Relaxed crystal structures

Mg2SnGeP4 (I-4), relaxed in r2SCAN+rVV10:
{"group": "I-4", "cell": {"a": 5.815, "c": 11.038}, "sites": [["Mg", "2a", 0, 0, 0], ["Mg", "2c", 0, 0.5, 0.25], ["Sn", "2b", 0, 0, 0.5], ["Ge", "2d", 0, 0.5, 0.75], ["P", "8g", 0.2333, 0.2653, 0.631]]}

HgPdP2O7 (C2/c), relaxed in r2SCAN+rVV10:
{"group": "C2/c", "cell": {"a": 14.229, "b": 4.722, "c": 8.848, "beta": 99.96}, "sites": [["Hg", "4c", 0.25, 0.25, 0], ["Pd", "4a", 0, 0, 0], ["P", "8f", 0.1015, 0.3786, 0.2753], ["O", "4e", 0, 0.5394, 0.25], ["O", "8f", 0.105, 0.2197, 0.1262], ["O", "8f", 0.1079, 0.195, 0.4183], ["O", "8f", 0.1784, 0.3952, 0.7911]]}

TlHPO3 (P21/c), relaxed in r2SCAN+rVV10:
{"group": "P2_1/c", "cell": {"a": 5.522, "b": 8.447, "c": 7.538, "beta": 95.39}, "sites": [["Tl", "4e", 0.0274, 0.2374, 0.0888], ["H", "4e", 0.4441, 0.645, 0.6856], ["P", "4e", 0.4781, 0.5511, 0.1305], ["O", "4e", 0.2149, 0.5378, 0.1665], ["O", "4e", 0.3513, 0.5512, 0.7323], ["O", "4e", 0.4117, 0.2163, 0.3702]]}

P2O5 (Fdd2), relaxed in r2SCAN+rVV10:
{"group": "Fdd2", "cell": {"a": 8.141, "b": 16.289, "c": 5.182}, "sites": [["P", "16b", 0.0825, 0.0747, 0], ["O", "8a", 0, 0, 0.1484], ["O", "16b", 0.0656, 0.3622, 0.4781], ["O", "16b", 0.0848, 0.3048, 0.0105]]}

NaPdPS4 (I4/mcm), relaxed in r2SCAN+rVV10:
{"group": "I4/mcm", "cell": {"a": 7.216, "c": 12.333}, "sites": [["Na", "4a", 0, 0, 0.25], ["Pd", "4d", 0, 0.5, 0], ["P", "4b", 0, 0.5, 0.25], ["S", "16l", 0.1525, 0.6525, 0.1412]]}

RhPSe (P213), relaxed in r2SCAN+rVV10:
{"group": "P2_13", "cell": {"a": 5.809}, "sites": [["Rh", "4a", 0.0136, 0.0136, 0.0136], ["P", "4a", 0.6138, 0.6138, 0.6138], ["Se", "4a", 0.3847, 0.3847, 0.3847]]}

RuP4 (P-1), relaxed in r2SCAN+rVV10:
{"group": "P-1", "cell": {"a": 4.722, "b": 7.154, "c": 7.532, "alpha": 111.09, "beta": 90.37, "gamma": 100.52}, "sites": [["Ru", "1a", 0, 0, 0], ["Ru", "2i", 0.0587, 0.6265, 0.3289], ["P", "2i", 0.178, 0.1616, 0.7848], ["P", "2i", 0.2055, 0.7041, 0.8759], ["P", "2i", 0.273, 0.4269, 0.4508], ["P", "2i", 0.3405, 0.914, 0.5624], ["P", "2i", 0.3913, 0.1686, 0.2314], ["P", "2i", 0.4016, 0.6316, 0.0994]]}

Ag3In(PO4)2 (C2/m), relaxed in r2SCAN+rVV10:
{"group": "C2/m", "cell": {"a": 8.687, "b": 5.508, "c": 7.265, "beta": 93.72}, "sites": [["Ag", "2a", 0, 0, 0], ["Ag", "4i", 0.328, 0, 0.8217], ["In", "2c", 0, 0, 0.5], ["P", "4i", 0.3412, 0, 0.2936], ["O", "4i", 0.2421, 0, 0.4595], ["O", "4i", 0.242, 0, 0.1113], ["O", "8j", 0.0512, 0.2738, 0.7048]]}

Ba3P4 (Fdd2), relaxed in r2SCAN+rVV10:
{"group": "Fdd2", "cell": {"a": 14.837, "b": 18.18, "c": 6.191}, "sites": [["Ba", "8a", 0, 0, 0], ["Ba", "16b", 0.0055, 0.1692, 0.4922], ["P", "16b", 0.0778, 0.4968, 0.0067], ["P", "16b", 0.097, 0.1729, 0.9798]]}
